Relaxed structures from a DFT study of these cases:
- pseudomorphic Ru on Ni(100)
- Ru (P63/mmc)

They can include metastable forms and reference structures, such as a clean host or a free molecule. Learned potentials proposed many of the starting structures, and made any amorphous part.

Whole layers (Ni9Ru, net moment 6.6 μB), relaxed in r2SCAN+rVV10 with the first 2 atoms held:
10
Lattice="2.4508 0 0 0 2.4508 0 0 0 35.9" pbc="T T F"
Ni 0 0 2
Ni 1.225 1.225 3.733
Ni 0 0 5.478
Ni 1.225 1.225 7.211
Ni 0 0 8.942
Ni 1.225 1.225 10.675
Ni 0 0 12.407
Ni 1.225 1.225 14.136
Ni 0 0 15.892
Ru 1.225 1.225 17.784

Whole layers (Ni9Ru, net moment 5.4 μB), relaxed in PBEsol with the first 2 atoms held:
10
Lattice="2.4489 0 0 0 2.4489 0 0 0 35.872" pbc="T T F"
Ni 0 0 1.998
Ni 1.224 1.224 3.73
Ni 0 0 5.468
Ni 1.224 1.224 7.201
Ni 0 0 8.934
Ni 1.224 1.224 10.665
Ni 0 0 12.395
Ni 1.224 1.224 14.122
Ni 0 0 15.888
Ru 1.224 1.224 17.749

Whole layers (Ni9Ru, net moment 5.4 μB), relaxed in rev-vdW-DF2 with the first 2 atoms held:
10
Lattice="2.473 0 0 0 2.473 0 0 0 36.2253" pbc="T T F"
Ni 0 0 2.018
Ni 1.236 1.236 3.767
Ni 0 0 5.522
Ni 1.236 1.236 7.273
Ni 0 0 9.023
Ni 1.236 1.236 10.77
Ni 0 0 12.518
Ni 1.236 1.236 14.263
Ni 0 0 16.043
Ru 1.236 1.236 17.921

Whole layers (Ni9Ru, net moment 5.8 μB), relaxed in RPBE with the first 2 atoms held:
10
Lattice="2.5128 0 0 0 2.5128 0 0 0 36.8083" pbc="T T F"
Ni 0 0 2.051
Ni 1.256 1.256 3.827
Ni 0 0 5.612
Ni 1.256 1.256 7.39
Ni 0 0 9.167
Ni 1.256 1.256 10.942
Ni 0 0 12.718
Ni 1.256 1.256 14.489
Ni 0 0 16.301
Ru 1.256 1.256 18.187

Whole layers (Ni9Ru2, net moment 7.1 μB), relaxed in r2SCAN+rVV10 with the first 2 atoms held:
11
Lattice="2.4508 0 0 0 2.4508 0 0 0 35.9" pbc="T T F"
Ni 0 0 2
Ni 1.225 1.225 3.733
Ni 0.001 0.001 5.479
Ni 1.227 1.227 7.213
Ni 0.002 0.002 8.945
Ni 1.228 1.228 10.679
Ni 0.004 0.004 12.413
Ni 1.23 1.23 14.136
Ni 0.005 0.005 15.899
Ru 1.23 1.23 17.805
Ru 0.005 0.005 19.799

Whole layers (Ni9Ru2, net moment 5.5 μB), relaxed in PBEsol with the first 2 atoms held:
11
Lattice="2.4489 0 0 0 2.4489 0 0 0 35.872" pbc="T T F"
Ni 0 0 1.998
Ni 1.224 1.224 3.73
Ni 2.447 2.447 5.468
Ni 1.221 1.221 7.203
Ni 2.443 2.443 8.936
Ni 1.218 1.218 10.668
Ni 2.441 2.441 12.399
Ni 1.215 1.215 14.123
Ni 2.438 2.438 15.892
Ru 1.213 1.213 17.771
Ru 2.437 2.437 19.756

Whole layers (Ni9Ru2, net moment 5.5 μB), relaxed in rev-vdW-DF2 with the first 2 atoms held:
11
Lattice="2.473 0 0 0 2.473 0 0 0 36.2253" pbc="T T F"
Ni 0 0 2.018
Ni 1.236 1.236 3.767
Ni 0.001 0.001 5.522
Ni 1.238 1.238 7.273
Ni 0.002 0.002 9.022
Ni 1.239 1.239 10.771
Ni 0.003 0.003 12.518
Ni 1.239 1.239 14.258
Ni 0.003 0.003 16.042
Ru 1.24 1.24 17.935
Ru 0.004 0.004 19.929

Whole layers (Ni9Ru2, net moment 6 μB), relaxed in RPBE with the first 2 atoms held:
11
Lattice="2.5128 0 0 0 2.5128 0 0 0 36.8083" pbc="T T F"
Ni 0 0 2.051
Ni 1.256 1.256 3.827
Ni 2.512 2.512 5.612
Ni 1.254 1.254 7.391
Ni 2.51 2.51 9.168
Ni 1.253 1.253 10.945
Ni 2.508 2.508 12.721
Ni 1.251 1.251 14.488
Ni 2.507 2.507 16.302
Ru 1.25 1.25 18.217
Ru 2.506 2.506 20.195

Whole layers (Ni9Ru3, net moment 7.1 μB), relaxed in r2SCAN+rVV10 with the first 2 atoms held:
12
Lattice="2.4508 0 0 0 2.4508 0 0 0 35.9" pbc="T T F"
Ni 0 0 2
Ni 1.225 1.225 3.733
Ni 2.45 2.45 5.478
Ni 1.225 1.225 7.212
Ni 2.45 2.45 8.943
Ni 1.224 1.224 10.677
Ni 2.448 2.448 12.41
Ni 1.222 1.222 14.134
Ni 2.447 2.447 15.889
Ru 1.221 1.221 17.805
Ru 2.446 2.446 19.826
Ru 1.221 1.221 21.863

Whole layers (Ni9Ru3, net moment 5.4 μB), relaxed in PBEsol with the first 2 atoms held:
12
Lattice="2.4489 0 0 0 2.4489 0 0 0 35.872" pbc="T T F"
Ni 0 0 1.998
Ni 1.224 1.224 3.73
Ni 2.448 2.448 5.467
Ni 1.223 1.223 7.2
Ni 2.447 2.447 8.932
Ni 1.222 1.222 10.664
Ni 2.447 2.447 12.394
Ni 1.222 1.222 14.117
Ni 2.446 2.446 15.882
Ru 1.221 1.221 17.771
Ru 2.446 2.446 19.779
Ru 1.221 1.221 21.798

Whole layers (Ni9Ru3, net moment 5.4 μB), relaxed in rev-vdW-DF2 with the first 2 atoms held:
12
Lattice="2.473 0 0 0 2.473 0 0 0 36.2253" pbc="T T F"
Ni 0 0 2.018
Ni 1.236 1.236 3.767
Ni 2.473 2.473 5.521
Ni 1.236 1.236 7.272
Ni 2.472 2.472 9.021
Ni 1.235 1.235 10.77
Ni 2.471 2.471 12.516
Ni 1.235 1.235 14.256
Ni 2.471 2.471 16.035
Ru 1.234 1.234 17.937
Ru 2.471 2.471 19.952
Ru 1.234 1.234 21.98

Whole layers (Ni9Ru3, net moment 5.8 μB), relaxed in RPBE with the first 2 atoms held:
12
Lattice="2.5128 0 0 0 2.5128 0 0 0 36.8083" pbc="T T F"
Ni 0 0 2.051
Ni 1.256 1.256 3.827
Ni 2.512 2.512 5.612
Ni 1.255 1.255 7.391
Ni 2.511 2.511 9.168
Ni 1.254 1.254 10.945
Ni 2.51 2.51 12.721
Ni 1.253 1.253 14.489
Ni 2.509 2.509 16.3
Ru 1.252 1.252 18.221
Ru 2.509 2.509 20.236
Ru 1.252 1.252 22.255

Whole layers (Ni9Ru, net moment 6.9 μB), relaxed in r2SCAN+rVV10 with the first 2 atoms held:
10
Lattice="2.4508 0 0 0 2.4508 0 0 0 35.9" pbc="T T F"
Ni 0 0 2
Ni 1.225 1.225 3.733
Ni 0 0 5.478
Ni 1.225 1.225 7.212
Ni 0 0 8.946
Ni 1.225 1.225 10.678
Ni 0 0 12.402
Ni 1.225 1.225 14.164
Ru 0 0 16.081
Ni 1.225 1.225 17.905

Whole layers (Ni9Ru, net moment 5.2 μB), relaxed in PBEsol with the first 2 atoms held:
10
Lattice="2.4489 0 0 0 2.4489 0 0 0 35.872" pbc="T T F"
Ni 0 0 1.998
Ni 1.224 1.224 3.73
Ni 0 0 5.468
Ni 1.224 1.224 7.202
Ni 0 0 8.935
Ni 1.224 1.224 10.663
Ni 0 0 12.391
Ni 1.224 1.224 14.151
Ru 0 0 16.049
Ni 1.224 1.224 17.848

Whole layers (Ni9Ru, net moment 5.3 μB), relaxed in rev-vdW-DF2 with the first 2 atoms held:
10
Lattice="2.473 0 0 0 2.473 0 0 0 36.2253" pbc="T T F"
Ni 0 0 2.018
Ni 1.236 1.236 3.767
Ni 0 0 5.522
Ni 1.236 1.236 7.274
Ni 0 0 9.024
Ni 1.236 1.236 10.769
Ni 0 0 12.515
Ni 1.236 1.236 14.291
Ru 0 0 16.204
Ni 1.236 1.236 18.019

Whole layers (Ni9Ru, net moment 5.8 μB), relaxed in RPBE with the first 2 atoms held:
10
Lattice="2.5128 0 0 0 2.5128 0 0 0 36.8083" pbc="T T F"
Ni 0 0 2.051
Ni 1.256 1.256 3.827
Ni 0 0 5.611
Ni 1.256 1.256 7.39
Ni 0 0 9.168
Ni 1.256 1.256 10.941
Ni 0 0 12.713
Ni 1.256 1.256 14.522
Ru 0 0 16.452
Ni 1.256 1.256 18.273
